Relaxed structures: amorphous SiO2/HfO2 with an oxide layer of 75% Ho and 25% Dy

Each slab has the added oxide between SiO2 below and HfO2 above. Learned potentials melted, quenched and relaxed it. DFT then relaxed only its middle, for up to 12 steps.

A slab (Dy2Hf24Ho6O108Si24), relaxed in r2SCAN:
164
Lattice="10.5 0 0 0 10.5 0 0 0 29" pbc="T T F"
O 6.974 1.133 5.21
O 1.548 0.157 5.434
O 4.211 0.313 5.391
O 9.504 0.503 5.4
O 8.792 3.213 5.4
Si 8.408 1.641 5.799
O 10.424 8.464 5.928
O 9.564 5.928 6.048
Si 5.689 0.572 6.061
Si 2.854 0.858 6.106
Si 0.152 10.073 6.094
O 3.076 2.492 6.181
Si 8.686 4.574 6.345
O 7.142 5.053 6.327
O 6.045 9.573 6.555
Si 9.586 7.378 6.825
O 4.683 4.481 6.944
O 8.088 7.968 6.924
O 5.433 1.809 7.097
Si 4.251 2.934 7.243
O 8.391 1.663 7.434
Si 5.97 5.375 7.391
O 5.741 6.997 7.47
Si 6.633 8.383 7.468
O 2.651 0.529 7.717
O 0.215 10.229 7.729
O 0.504 2.255 7.772
O 9.149 4.119 7.839
Si 9.465 2.589 8.235
Si 1.196 0.878 8.351
O 10.138 7.206 8.359
O 3.826 2.789 8.783
O 6.43 4.784 8.826
O 6.766 9.087 8.91
O 5.211 0.589 9.718
Si 0.287 6.672 9.713
O 9.352 2.248 9.802
O 1.919 6.934 9.84
O 1.143 0.867 9.935
Si 4.492 1.988 10.045
O 0.206 5.049 9.96
O 4.322 5.588 10.094
Si 5.685 4.676 10.256
Si 6.221 9.889 10.27
O 5.488 3.124 10.656
Si 10.47 1.581 10.809
Si 3.022 6.199 10.791
O 9.957 7.291 10.983
O 5.266 8.736 11.021
O 3.311 1.777 11.121
O 7.206 0.012 11.345
Si 0.744 4.455 11.368
O 0.609 2.908 11.534
O 6.544 5.285 11.46
O 2.283 4.979 11.608
O 9.894 0.603 11.859
O 3.047 9.757 12.048
O 3.369 7.178 12.064
Si 4.209 8.636 12.23
Si 3.161 0.835 12.413
Si 9.719 6.741 12.495
O 0.001 5.271 12.587
Si 7.269 4.965 12.874
O 8.194 6.399 12.923
Dy 8.22 1.186 13.007
O 7.928 3.523 13.079
O 4.529 1.004 13.237
O 1.895 1.325 13.277
O 0.03 7.573 13.588
O 4.787 8.542 13.726
Ho 1.838 6.295 13.912
O 6.319 5.264 14.164
O 6.796 0.424 14.424
O 10.047 0.376 14.519
Si 1.129 0.692 14.579
Si 5.378 1.096 14.613
Ho 6.591 7.442 14.67
O 1.69 4.425 14.813
O 5.3 2.74 14.949
O 1.816 9.774 14.933
Ho 10.366 8.732 15.595
O 8.465 2.422 15.676
Hf 6.999 3.751 15.699
O 4.555 0.47 15.846
O 1.49 1.794 15.769
Ho 3.237 3.297 15.77
Ho 10.27 3.639 15.791
O 8.556 5.078 15.824
O 1.726 7.238 15.774
O 8.398 7.792 15.784
Dy 3.56 8.85 15.86
O 4.994 7.12 15.959
O 6.308 4.841 17.24
O 3.239 4.982 17.362
O 0.022 5.079 17.433
Hf 8.618 6.412 17.433
O 10.406 10.26 17.395
O 6.547 2.38 17.511
Ho 8.452 1.083 17.645
O 10.326 7.607 17.598
O 6.629 10.223 17.591
O 3.262 2.329 17.69
O 10.362 2.468 17.692
O 3.137 10.261 17.665
O 3.291 7.633 17.778
Hf 1.589 6.363 17.868
Hf 5.012 6.355 17.898
O 6.822 7.332 17.88
Hf 5.01 0.902 17.967
Hf 1.464 1.039 18.003
O 8.423 4.858 18.902
Hf 6.702 3.682 19.122
Hf 3.258 3.734 19.213
Hf 10.207 3.801 19.192
Hf 6.827 8.907 19.181
Hf 10.197 8.968 19.197
Hf 3.213 8.979 19.292
O 8.536 10.086 19.301
O 4.972 4.848 19.391
O 1.56 4.88 19.373
O 1.429 10.131 19.492
O 4.974 10.069 19.467
O 1.52 2.323 19.63
O 5.014 2.284 19.609
O 8.457 2.41 19.57
O 1.499 7.551 19.592
O 4.982 7.563 19.637
O 8.618 7.571 19.609
O 3.249 3.469 21.296
O 6.76 3.467 21.298
O 10.256 3.469 21.299
O 3.252 8.717 21.29
O 6.76 8.717 21.292
O 10.255 8.718 21.291
O 3.251 0.94 21.49
O 6.757 0.939 21.488
O 10.253 0.941 21.493
O 3.255 6.189 21.491
O 6.753 6.188 21.487
O 10.252 6.188 21.491
Hf 1.502 2.056 21.782
Hf 5.003 2.054 21.774
Hf 8.505 2.058 21.78
Hf 1.502 7.303 21.773
Hf 5.005 7.304 21.775
Hf 8.504 7.305 21.773
Hf 3.252 4.717 22.882
Hf 6.753 4.72 22.881
Hf 10.252 4.718 22.884
Hf 3.252 9.965 22.877
Hf 6.755 9.969 22.877
Hf 10.253 9.965 22.878
O 5 3.422 23.246
O 1.506 8.668 23.247
O 5.004 8.672 23.246
O 8.506 8.672 23.248
O 1.502 0.611 23.308
O 5.004 0.613 23.3
O 8.503 0.615 23.307
O 1.505 3.422 23.258
O 8.508 3.423 23.257
O 1.502 5.865 23.305
O 5.005 5.865 23.308
O 8.499 5.866 23.305

A slab (Dy2Hf24Ho6O108Si24), relaxed in r2SCAN:
164
Lattice="10.5 0 0 0 10.5 0 0 0 29" pbc="T T F"
O 3.003 5.303 5.08
O 2.218 7.992 5.114
O 0.328 6.162 5.314
O 0.389 10.054 5.351
O 3.007 0.001 5.643
O 3.948 2.685 5.634
Si 1.937 6.441 5.619
O 8.006 0.011 5.772
O 9.13 8.247 5.84
Si 4.059 4.326 5.926
O 5.602 4.932 5.861
Si 1.809 9.397 5.876
O 8.254 5.712 6.078
Si 9.46 9.825 6.135
Si 9.542 6.713 6.191
Si 3.913 1.186 6.353
O 5.473 0.71 6.509
Si 6.841 5.403 6.858
Si 6.946 0.243 7.015
O 2.064 6.485 7.244
O 3.537 4.511 7.407
O 1.465 8.93 7.439
O 9.767 10.467 7.625
O 6.519 6.773 7.681
O 10.076 6.903 7.718
O 3.166 1.264 7.798
O 7.048 4.171 7.913
O 6.835 9.361 7.885
O 7.665 1.368 7.966
Si 1.074 7.456 8.079
Si 9.141 1.09 8.641
Si 6.793 7.977 8.74
O 10.055 2.446 8.876
Si 3.38 4.365 8.999
O 2.056 3.459 9.156
O 3.689 9.766 9.28
Si 3.111 0.771 9.353
O 4.811 3.684 9.382
Si 6.428 3.803 9.385
O 8.243 7.864 9.424
O 0.663 7.701 9.64
O 1.569 1.025 9.818
Si 0.904 2.535 9.797
O 5.561 7.938 9.77
O 3.079 5.651 9.956
O 9.206 0.355 10.064
O 6.993 2.448 10.185
Si 9.594 7.482 10.254
O 6.833 5.033 10.351
Si 4.411 8.851 10.412
O 3.937 1.438 10.639
O 9.476 6.044 10.9
O 3.205 8.024 11.055
O 0.606 3.05 11.298
Si 2.839 6.482 11.364
O 9.563 8.712 11.417
O 5.121 9.79 11.519
Si 9.53 10.377 11.568
Si 7.316 2.103 11.748
Si 4.587 0.75 11.995
Si 6.874 4.846 11.955
O 1.395 6.437 12.067
O 8.299 0.846 12.248
O 7.933 3.551 12.301
O 0.354 0.127 12.43
O 5.515 4.095 12.421
O 5.97 1.51 12.485
Ho 10.377 4.891 12.463
O 3.918 6.046 12.468
O 7.114 6.21 12.69
Dy 1.601 1.94 13.038
O 3.487 0.626 13.158
Si 4.334 4.746 13.317
Ho 0.371 8.198 13.356
O 3.103 3.701 13.498
O 9.647 6.407 13.888
O 8.931 9.019 13.965
Hf 7.679 7.47 14.131
O 0.119 3.352 14.28
Ho 7.361 0.154 14.427
O 6.318 8.794 14.494
O 4.913 5.222 14.757
O 1.829 8.67 14.901
O 1.475 5.782 15.023
O 1.874 1.541 15.169
O 5.432 0.996 15.368
Ho 3.227 10.342 15.422
O 8.958 0.984 15.522
Dy 2.544 4.012 15.689
O 7.706 6.311 15.749
Ho 9.743 5.217 15.789
Hf 0.015 1.942 16.083
Hf 6.209 5.122 16.343
Hf 1.834 7.201 16.352
O 7.823 3.834 16.506
O 4.709 3.397 16.554
Si 5.145 1.828 16.712
O 0.655 3.801 16.872
O 0.009 6.853 17.13
O 3.014 5.681 17.202
O 3.811 1.018 17.274
O 2.929 8.54 17.387
O 1.015 0.802 17.499
O 5.58 6.559 17.551
O 6.357 1.673 17.803
O 9.547 2.195 18.049
Hf 7.839 3.292 18.419
O 6.917 9.304 18.384
O 6.082 4.33 18.52
Hf 4.162 4.934 18.628
O 2.79 3.427 18.744
O 9.721 9.079 18.666
O 9.157 4.826 18.764
Hf 10.18 0.436 19.014
Hf 2.737 1.319 18.997
Hf 9.782 7.193 19.046
Ho 0.525 3.797 19.061
Hf 6.126 7.696 19.146
Hf 6.23 0.336 19.381
Hf 2.847 8.402 19.396
O 1.761 10.017 19.508
O 4.685 9.216 19.567
O 8.022 1.248 19.823
O 4.305 6.596 19.804
O 1.156 6.88 19.75
O 7.907 6.983 19.795
O 4.525 1.373 19.876
O 0.94 1.829 19.916
O 2.787 2.906 21.517
O 6.284 2.906 21.513
O 9.785 2.908 21.514
O 2.787 8.153 21.5
O 6.291 8.157 21.499
O 9.794 8.154 21.497
O 2.789 0.379 21.704
O 6.287 0.38 21.708
O 9.79 0.38 21.702
O 2.791 5.624 21.7
O 6.289 5.627 21.692
O 9.789 5.626 21.698
Hf 1.039 1.495 21.996
Hf 4.538 1.496 22
Hf 8.039 1.496 21.997
Hf 1.04 6.741 21.98
Hf 4.539 6.743 21.979
Hf 8.039 6.744 21.978
Hf 2.789 4.159 23.098
Hf 6.288 4.162 23.093
Hf 9.787 4.16 23.096
Hf 2.788 9.402 23.088
Hf 6.289 9.404 23.089
Hf 9.791 9.403 23.085
O 1.039 0.047 23.517
O 4.535 0.051 23.523
O 8.042 0.052 23.518
O 1.034 2.861 23.47
O 4.54 2.864 23.474
O 8.037 2.866 23.469
O 1.039 5.304 23.514
O 4.54 5.308 23.514
O 8.036 5.31 23.512
O 1.039 8.105 23.456
O 4.542 8.111 23.451
O 8.042 8.111 23.451

A slab (Dy2Hf24Ho6O108Si24), relaxed in r2SCAN:
164
Lattice="10.5 0 0 0 10.5 0 0 0 29" pbc="T T F"
O 2.867 2.865 5.244
O 5.545 3.432 5.211
O 0.218 3.483 5.206
O 0.972 0.906 5.343
O 7.656 1.917 5.28
O 0.403 8.743 5.4
O 8.999 10.304 5.399
O 10.279 6.094 5.517
O 8.203 4.44 5.615
Si 1.363 2.436 5.733
Si 7.058 3.302 5.828
O 2.228 7.192 5.929
Si 0.024 10.211 5.921
Si 9.795 4.607 5.967
Si 7.805 0.562 6.144
Si 4.264 2.882 6.09
Si 0.621 7.326 6.14
O 6.435 10.212 6.14
O 4.045 9.175 6.39
O 4.459 1.349 6.619
Si 3.308 7.849 6.938
Si 5.028 10.358 6.923
O 4.31 6.599 7.228
O 4.238 3.925 7.348
O 1.403 2.57 7.355
O 6.815 3.069 7.399
O 10.083 4.404 7.578
O 0.079 10.281 7.558
O 8.265 0.832 7.689
O 0.199 7.421 7.724
O 2.075 5.135 7.759
Si 3.682 5.298 7.981
Si 1.043 3.939 8.154
O 2.537 8.238 8.327
O 5.268 10.115 8.502
Si 9.358 0.05 8.611
Si 6.913 2.95 9.043
Si 9.773 7.674 9.012
O 8.866 9.037 8.965
O 8.84 6.434 9.38
O 7.07 1.418 9.597
O 8.085 3.9 9.645
O 3.859 5.473 9.582
O 0.79 3.732 9.716
O 5.529 3.325 9.793
Si 1.963 8.429 9.842
Si 6.005 0.18 9.861
O 10.027 0.809 9.865
O 0.425 7.967 10.111
O 3.125 2.692 10.245
O 1.92 10.028 10.306
Si 8.196 5.35 10.412
O 6.652 5.788 10.718
O 6.773 9.567 10.673
O 4.855 0.885 10.76
Si 0.718 0.443 10.918
Si 4.621 2.486 10.851
Si 1.823 3.348 10.876
O 2.75 7.452 10.868
Si 3.323 5.941 11.039
O 1.114 1.975 11.59
O 2.271 4.757 11.593
O 8.99 5.353 11.813
O 4.489 6.081 12.141
Si 6.099 6.132 12.209
O 0.009 10.248 12.189
O 4.78 2.947 12.381
Ho 7.905 9.476 12.403
O 6.873 7.478 12.714
O 8.007 1.055 13.024
O 9.457 8.024 13.198
O 6.712 5.081 13.322
Ho 10.069 1.689 13.445
Ho 6.796 2.811 13.574
Hf 8.498 6.285 13.627
O 2.525 8.222 14.023
Hf 0.623 8.896 13.962
O 0.994 3.319 14.09
Dy 3.295 2.737 14.405
O 8.959 3.404 14.453
O 0.454 0.27 14.723
O 10.137 5.711 14.765
O 5.417 2.185 14.922
Si 10.38 4.097 14.993
O 4.901 9.256 14.982
Si 3.634 8.265 15.22
O 7.785 7.107 15.385
O 2.879 0.899 15.55
O 4.543 6.966 15.725
O 0.271 8.517 15.797
O 3.377 4.034 15.961
Ho 4.977 0.634 16.348
Hf 6.273 8.141 16.384
O 7.044 10.07 16.362
O 2.706 8.723 16.55
Hf 1.384 -0.001 16.64
O 0.199 3.891 16.568
Ho 9.591 6.922 16.726
Ho 4.876 5.157 17.087
O 7.817 2.201 17.522
O 10.123 0.896 17.556
O 4.95 9.11 17.649
O 4.491 2.287 17.684
O 8.562 5.226 17.717
O 8.794 8.732 17.84
Hf 8.101 0.27 17.922
O 6.362 6.757 17.907
O 2.056 1.268 18.039
Dy 2.396 3.469 17.963
O 3.037 5.746 17.961
Hf 9.28 3.387 18.06
Hf 2.449 7.577 18.29
O 0.513 7.051 18.485
O 1.177 9.521 18.765
O 5.94 4.242 18.904
O 0.476 3.008 19.114
O 6.435 0.418 19.163
Hf 0.634 1.082 19.446
Hf 5.217 2.412 19.448
Hf 7.419 5.534 19.361
Hf 9.966 8.545 19.436
Hf 5.044 9.409 19.567
O 9.268 0.075 19.818
O 3.652 7.757 19.806
O 3.803 0.287 19.943
O 3.544 3.394 19.896
O 8.486 3.849 19.877
O 8.577 7.146 19.979
O 4.954 1.935 21.564
O 10.205 1.936 21.566
O 4.957 5.437 21.566
O 10.207 5.437 21.567
O 4.956 8.936 21.566
O 10.206 8.936 21.565
O 2.427 1.934 21.76
O 7.678 1.934 21.759
O 2.427 5.432 21.761
O 7.678 5.433 21.761
O 2.428 8.931 21.761
O 7.678 8.933 21.761
Hf 3.541 0.183 22.048
Hf 8.791 0.183 22.048
Hf 3.541 3.683 22.049
Hf 8.793 3.682 22.049
Hf 8.792 7.184 22.049
Hf 3.542 7.183 22.05
Hf 0.956 1.932 23.149
Hf 6.205 1.932 23.149
Hf 6.206 8.931 23.149
Hf 0.956 5.431 23.151
Hf 6.206 5.431 23.151
Hf 0.956 8.93 23.151
O 4.909 0.187 23.522
O 10.16 0.185 23.522
O 4.91 3.685 23.521
O 10.159 3.685 23.523
O 4.909 7.186 23.524
O 10.159 7.187 23.525
O 2.101 0.181 23.571
O 7.351 0.181 23.572
O 2.102 3.682 23.575
O 7.352 3.681 23.573
O 2.1 7.179 23.574
O 7.35 7.181 23.573

A slab (Dy2Hf24Ho6O108Si24), relaxed in r2SCAN:
164
Lattice="10.5 0 0 0 10.5 0 0 0 29" pbc="T T F"
O 1.528 5.65 5.107
O 10.086 7.745 5.207
O 4.692 8.739 5.248
O 2.357 2.89 5.309
O 7.409 8.107 5.295
O 2.846 0.21 5.356
O 0.362 1.265 5.382
O 3.949 4.829 5.732
O 2.122 8.178 5.727
Si 0.961 7.053 5.789
O 8.904 10.155 5.776
Si 1.901 1.433 5.87
Si 2.369 4.428 5.862
Si 8.849 8.543 5.928
O 8.444 2.309 6.008
O 6.804 4.389 6.021
Si 3.306 9.261 5.954
Si 5.981 8.136 6.058
Si 9.491 1.085 6.228
Si 5.364 5.053 6.502
O 5.612 6.641 6.542
Si 8.04 3.655 6.831
O 9.398 4.539 7.083
O 1.598 4.3 7.318
O 0.579 6.617 7.306
O 6.166 9.104 7.366
O 1.927 1.31 7.503
O 8.875 8.168 7.502
O 3.611 9.394 7.554
O 9.86 1.13 7.815
Si 0.256 5.11 7.821
O 5.057 4.369 7.933
O 7.438 3.297 8.308
Si 4.966 9.235 8.445
Si 0.757 1.27 8.62
Si 6.23 4.146 9.019
Si 8.838 8.564 9.094
O 5.083 7.862 9.346
O 5.157 0.031 9.38
O 0.431 5.08 9.421
O 6.729 5.642 9.37
O 0.81 2.588 9.507
O 10.2 7.804 9.604
O 8.629 10.026 9.677
O 0.825 0.13 9.773
Si 6.26 7.006 10.097
O 7.633 7.883 10.08
Si 1.246 3.925 10.234
O 5.551 3.479 10.299
O 2.864 4.084 10.388
Si 4.834 0.436 10.915
O 3.859 1.723 11.016
Si 0.429 7.86 11.026
O 1.993 8.266 11.049
Si 4.133 3.338 11.105
Si 0.393 0.14 11.343
O 5.857 6.712 11.616
O 4.129 9.673 11.628
O 6.196 0.72 11.749
O 0.608 3.933 11.713
Ho 7.864 9.766 11.747
O 10.189 9.167 11.759
O 9.784 1.183 11.898
O 0.181 6.543 11.883
O 1.761 0.16 12.188
Si 2.661 9.274 12.173
O 4.439 3.725 12.627
Si 0.53 5.197 12.701
Si 6.105 6.976 13.225
O 6.762 8.485 13.32
Si 9.325 1.466 13.499
O 8.205 2.681 13.476
Dy 5.779 2.053 13.61
O 1.816 5.295 13.641
O 2.652 8.682 13.622
O 8.415 0.129 13.742
O 9.854 5.043 13.789
O 7.242 5.958 13.805
O 4.713 6.668 13.987
O 0.06 1.749 14.468
Hf 8.082 4.388 14.593
Ho 3.721 4.758 14.598
O 3.773 2.464 14.946
O 6.302 3.643 15.076
O 5.971 0.773 15.326
Ho 7.234 9.537 15.347
Ho 3.544 8.251 15.428
Ho 0.612 5.644 15.572
Dy 1.86 1.776 15.728
O 2.524 6.476 15.941
O 5.75 7.921 16.043
O 1.811 3.987 16.323
O 9.136 4.623 16.324
O 2.549 10.095 16.368
O 9.016 9.205 16.501
Ho 5.275 2.44 16.642
O 4.544 4.769 16.767
Hf 5.682 6.451 17.299
O 3.528 1.645 17.847
O 0.489 1.126 17.933
Hf 2.572 5.103 17.925
O 0.422 6.3 17.881
O 7.733 0.683 18.005
O 7.525 5.956 18.112
O 3.829 6.792 18.05
Hf 9.423 10.08 18.142
Hf 9.381 4.876 18.328
Hf 2.346 10.441 18.304
O 5.917 2.902 18.712
O 5.985 8.084 18.719
O 0.837 9.128 18.745
O 0.753 3.998 18.842
O 8.868 3.234 19.288
O 3.449 4.087 19.333
O 3.611 9.428 19.349
O 8.97 8.546 19.419
Hf 7.386 1.799 19.571
Hf 0.401 7.425 19.62
Hf 0.324 2.243 19.664
Hf 4.138 2.311 19.683
Hf 7.46 7.239 19.725
Hf 4.169 7.64 19.793
O 2.181 1.285 20.103
O 9.294 6.078 20.118
O 2.226 6.618 20.077
O 9.31 0.873 20.179
O 5.675 0.96 20.296
O 5.703 6.248 20.311
O 0.47 2.203 21.848
O 7.473 2.204 21.849
O 0.473 7.451 21.848
O 3.972 7.452 21.845
O 7.472 7.454 21.847
O 3.971 2.201 21.85
O 0.476 4.925 22.044
O 3.974 4.925 22.045
O 7.474 4.926 22.043
O 0.478 10.176 22.046
O 3.974 10.175 22.045
O 7.474 10.177 22.044
Hf 2.227 0.79 22.335
Hf 5.724 0.79 22.334
Hf 9.226 0.79 22.332
Hf 2.225 6.04 22.332
Hf 5.724 6.04 22.331
Hf 9.225 6.04 22.33
Hf 0.475 3.453 23.433
Hf 3.974 3.455 23.434
Hf 7.475 3.455 23.433
Hf 0.475 8.703 23.432
Hf 3.974 8.702 23.432
Hf 7.473 8.704 23.432
O 2.222 2.162 23.805
O 5.724 2.162 23.805
O 9.225 2.158 23.805
O 2.226 7.411 23.802
O 5.723 7.41 23.802
O 9.223 7.408 23.802
O 2.225 4.603 23.862
O 5.725 4.602 23.859
O 9.225 4.599 23.855
O 9.225 9.848 23.855
O 2.225 9.852 23.864
O 5.724 9.851 23.86

A slab (Dy2Hf24Ho6O108Si24), relaxed in r2SCAN:
164
Lattice="10.5 0 0 0 10.5 0 0 0 29" pbc="T T F"
O 2.196 9.582 5.071
O 3.457 1.497 5.21
O 4.907 9.695 5.229
O 2.229 6.995 5.356
O 3.56 4.339 5.453
O 10.252 8.343 5.586
Si 3.481 10.419 5.641
Si 1.383 8.343 5.79
O 7.583 8.795 5.841
Si 3.714 2.834 6.14
Si 2.72 5.62 6.12
Si 6.082 9.27 6.306
O 9.355 0.16 6.426
O 10.402 2.577 6.351
O 1.267 4.969 6.44
Si 9.071 9.065 6.497
O 5.261 2.635 6.66
O 6.335 0.138 7.121
Si 0.986 3.529 7.114
Si 9.438 1.567 7.207
O 2.467 2.821 7.237
O 5.471 8.047 7.17
O 3.37 10.364 7.281
O 7.912 2.169 7.359
O 3.667 6.087 7.366
O 1.453 8.596 7.396
Si 6.341 1.71 7.476
O 9.073 8.654 8.085
Si 4.519 7.212 8.178
Si 2.511 9.425 8.299
O 0.241 3.894 8.488
O 10.253 1.353 8.601
O 9.43 6.233 8.826
O 3.45 8.221 8.889
O 5.805 1.669 9.001
O 5.475 6.498 9.269
Si 9.17 7.731 9.35
O 2.111 10.365 9.498
Si 10.1 4.959 9.611
Ho 1.183 1.606 10.037
O 7.73 7.787 10.077
O 10.392 8.267 10.278
Si 5.191 1.57 10.451
O 3.945 2.638 10.533
O 8.889 4.255 10.55
Si 6.387 7.01 10.503
O 0.697 5.421 10.65
O 4.711 0.121 11.084
O 6.415 1.989 11.438
O 6.828 5.721 11.374
O 5.488 8.037 11.354
O 0.524 0.215 11.541
Si 0.035 9.174 11.614
Si 8.105 4.859 11.858
Si 3.388 3.328 11.973
O 2.97 4.842 12.023
Si 5.248 9.426 12.115
O 2.184 2.252 12.246
O 9.028 9.154 12.194
Ho 1.399 6.143 12.494
O 1.119 8.467 12.631
O 9.141 5.693 12.79
O 6.609 9.915 12.835
Si 6.226 2.701 12.851
O 4.699 3.206 12.947
Dy 2.34 0.178 12.977
O 7.418 3.809 12.962
O 8.647 1.153 13.159
O 4.065 9.217 13.197
Si 8.186 10.12 13.171
O 0.102 3.973 14.056
O 6.311 1.91 14.283
Si 9.742 5.319 14.331
O 0.866 0.172 14.537
Ho 10.101 1.916 14.464
O 0.267 6.567 14.492
O 8.56 9.515 14.649
O 3.692 0.86 14.742
O 3.433 6.815 14.958
Ho 0.145 8.678 15.134
Si 5.148 1.211 15.281
O 8.62 5.188 15.448
Ho 3.912 8.958 15.436
Dy 7.056 3.785 15.788
O 5.296 4.924 15.809
O 5.747 10.282 15.792
Si 4.439 6.218 16.031
O 8.781 1.948 16.277
O 5.408 7.551 16.349
O 5.363 2.277 16.474
O 1.892 8.538 16.453
Ho 7.818 10.303 16.478
O 9.578 8.981 17.145
O 3.729 6.213 17.648
O 7.259 3.648 18.05
O 0.304 1.081 18.12
O 7.296 6.398 18.133
Hf 2.115 7.535 18.131
O 3.581 1.047 18.178
O 7.185 1.129 18.228
O 0.264 3.627 18.202
O 0.233 6.64 18.151
O 3.865 8.78 18.2
O 7.149 8.959 18.185
O 3.625 3.524 18.261
Hf 9.034 2.323 18.374
Hf 5.58 7.587 18.402
Hf 8.92 7.555 18.434
Hf 5.34 2.255 18.474
Hf 1.946 2.283 18.631
Hf 7.262 4.942 19.636
Hf 0.262 5.055 19.639
Hf 3.738 4.922 19.655
O 2.099 6.073 19.736
Hf 3.673 10.167 19.652
Hf 0.193 10.274 19.68
Hf 7.155 10.269 19.746
O 5.411 6.073 19.768
O 1.778 8.823 19.773
O 5.384 0.812 19.943
O 8.979 0.859 19.887
O 9.002 6.06 19.941
O 1.921 0.857 20.089
O 5.517 3.559 20.106
O 8.924 3.553 20.086
O 9.072 8.809 20.05
O 1.939 3.572 20.192
O 5.507 8.806 20.15
O 0.215 4.699 21.792
O 3.715 4.698 21.794
O 7.217 4.7 21.793
O 0.215 9.948 21.774
O 3.712 9.947 21.774
O 7.214 9.947 21.776
O 0.217 2.176 21.983
O 3.72 2.174 21.983
O 7.218 2.176 21.984
O 0.215 7.421 21.975
O 3.717 7.422 21.977
O 7.216 7.421 21.976
Hf 1.968 3.29 22.279
Hf 5.468 3.29 22.279
Hf 8.967 3.292 22.279
Hf 1.966 8.539 22.259
Hf 5.467 8.538 22.259
Hf 8.967 8.537 22.259
Hf 0.217 0.701 23.362
Hf 3.717 0.7 23.362
Hf 7.218 0.701 23.363
Hf 0.216 5.957 23.372
Hf 3.716 5.959 23.373
Hf 7.216 5.958 23.373
O 1.964 4.666 23.747
O 5.466 4.666 23.747
O 8.965 4.666 23.748
O 1.968 9.913 23.727
O 5.465 9.913 23.726
O 8.969 9.911 23.727
O 1.968 1.851 23.798
O 5.469 1.851 23.801
O 8.967 1.85 23.8
O 1.965 7.107 23.792
O 5.466 7.108 23.794
O 8.966 7.107 23.794

A slab (Dy2Hf24Ho6O108Si24), relaxed in r2SCAN:
164
Lattice="10.5 0 0 0 10.5 0 0 0 29" pbc="T T F"
O 2.8 1.732 5.133
O 3.78 4.45 5.226
O 2.109 9.531 5.366
O 5.702 6.305 5.481
O 2.849 6.98 5.558
Si 3.501 2.99 5.916
Si 4.111 5.93 5.877
O 8.087 7.658 5.952
Si 2.239 0.499 6.064
Si 1.842 8.138 6.207
O 0.204 7.961 6.264
O 4.866 2.257 6.406
O 8.111 5.045 6.354
Si 7.133 6.383 6.354
O 0.777 1.049 6.491
O 9.102 10.183 6.469
Si 9.228 8.556 6.721
O 8.94 2.442 6.779
Si 9.775 1.052 7.078
O 2.535 3.349 7.18
O 3.264 0.193 7.345
Si 8.142 3.76 7.379
O 4.159 5.885 7.501
O 6.579 3.515 7.657
O 2.259 8.384 7.776
Si 5.511 2.351 7.88
O 6.653 6.576 7.896
O 4.837 8.443 7.91
Si 3.508 9.333 8.239
Si 5.133 6.892 8.344
O 8.918 8.432 8.312
O 6.283 1.079 8.526
O 9.939 0.973 8.698
Si 2.794 3.078 8.749
O 4.367 2.756 8.949
O 8.663 4.085 8.89
O 1.944 1.797 9.223
O 2.601 4.44 9.597
Si 0.444 1.657 9.812
O 4.494 6.546 9.78
O 3.51 9.753 9.777
Si 8.585 8.605 9.881
Si 6.886 0.765 10.016
O 1.757 6.874 9.956
O 8.088 10.158 10.074
O 0.162 3.225 10.166
Si 3.016 5.883 10.179
O 7.351 2.298 10.428
Si 7.983 3.799 10.368
O 7.309 7.719 10.465
O 9.86 7.963 10.637
O 7.069 5.098 10.841
O 5.733 0.093 10.934
O 0.379 0.846 11.198
Si 0.673 7.13 11.18
Si 4.242 9.985 11.208
Si 0.003 3.984 11.599
O 0.297 5.554 11.598
Si 7.087 6.59 11.59
O 8.874 3.862 11.759
O 3.287 5.77 11.767
O 4.178 8.477 11.928
O 3.475 0.434 12.224
O 5.693 6.442 12.385
O 1.323 7.934 12.35
Si 4.159 6.929 12.514
O 0.672 3.02 12.729
Si 0.229 1.38 12.757
O 8.028 6.751 12.935
O 9.184 1.352 13.172
O 6.346 2.212 13.283
Ho 6.968 4.268 13.552
Ho 2.489 9.188 13.609
O 1.119 0.478 13.742
O 7.765 9.36 13.902
O 3.606 6.97 13.999
Dy 4.37 1.536 14.079
Hf 7.622 0.857 14.315
Si 8.227 7.838 14.282
O 4.25 9.982 14.626
O 9.762 7.56 14.672
O 5.433 4.763 14.927
O 8.061 3.653 15.203
O 3.587 3.115 15.472
Hf 3.586 5.515 15.546
O 1.455 5.573 15.615
O 7.33 7.39 15.578
O 1.676 8.848 15.581
O 6.033 1.226 15.651
Ho 0.409 0.126 15.915
O 8.829 0.846 15.896
O 0.857 2.289 15.86
Ho 10.151 4.092 15.946
Hf 0.54 7.384 16.243
Ho 6.079 3.306 16.526
Ho 4.935 9.569 16.549
O 4.072 7.041 16.617
Hf 2.389 2.674 17.025
O 3.322 0.833 17.132
O 9.901 8.874 17.079
O 9.597 5.943 17.171
Hf 7.755 6.902 17.483
O 3.467 4.597 17.552
O 6.887 5.15 17.666
O 6.955 10.14 17.694
Hf 8.518 0.906 17.889
O 0.67 3.923 17.878
O 0.004 0.55 18.059
O 7.948 2.744 18.15
O 3.662 9.068 18.26
O 0.999 7.337 18.453
O 6.044 7.686 18.46
O 5.414 2.977 18.727
Dy 3.799 7.011 18.715
Hf 0.197 5.44 19.001
O 2.699 2.28 19.101
O 8.608 7.924 19.094
Hf 10.444 9.21 19.084
Hf 3.41 0.296 19.165
Hf 7.035 4.107 19.379
Hf 3.725 3.913 19.456
Hf 6.935 9.163 19.457
O 8.825 5.102 19.821
O 8.694 10.393 19.769
O 2.082 5.291 19.859
O 5.263 5.284 19.909
O 1.68 10.147 19.874
O 5.316 10.453 19.914
O 0.052 3.884 21.527
O 3.553 3.883 21.523
O 7.052 3.882 21.525
O 0.051 9.133 21.523
O 3.553 9.131 21.524
O 7.052 9.132 21.525
O 0.052 1.16 21.721
O 3.553 1.159 21.72
O 7.053 1.159 21.721
O 0.054 6.411 21.718
O 3.553 6.41 21.722
O 7.054 6.409 21.721
Hf 1.802 0.047 22.006
Hf 5.303 0.046 22.008
Hf 8.801 0.048 22.008
Hf 1.802 5.297 22.009
Hf 5.303 5.297 22.009
Hf 8.803 5.296 22.009
Hf 0.053 2.633 23.109
Hf 3.553 2.632 23.107
Hf 7.053 2.634 23.109
Hf 0.053 7.882 23.107
Hf 3.553 7.883 23.108
Hf 7.054 7.881 23.108
O 1.802 1.486 23.532
O 5.303 1.486 23.533
O 8.803 1.488 23.534
O 1.806 3.927 23.481
O 5.299 3.927 23.482
O 8.799 3.929 23.483
O 1.802 6.736 23.534
O 5.303 6.737 23.533
O 8.805 6.736 23.534
O 1.801 9.177 23.479
O 5.302 9.177 23.482
O 8.801 9.177 23.481
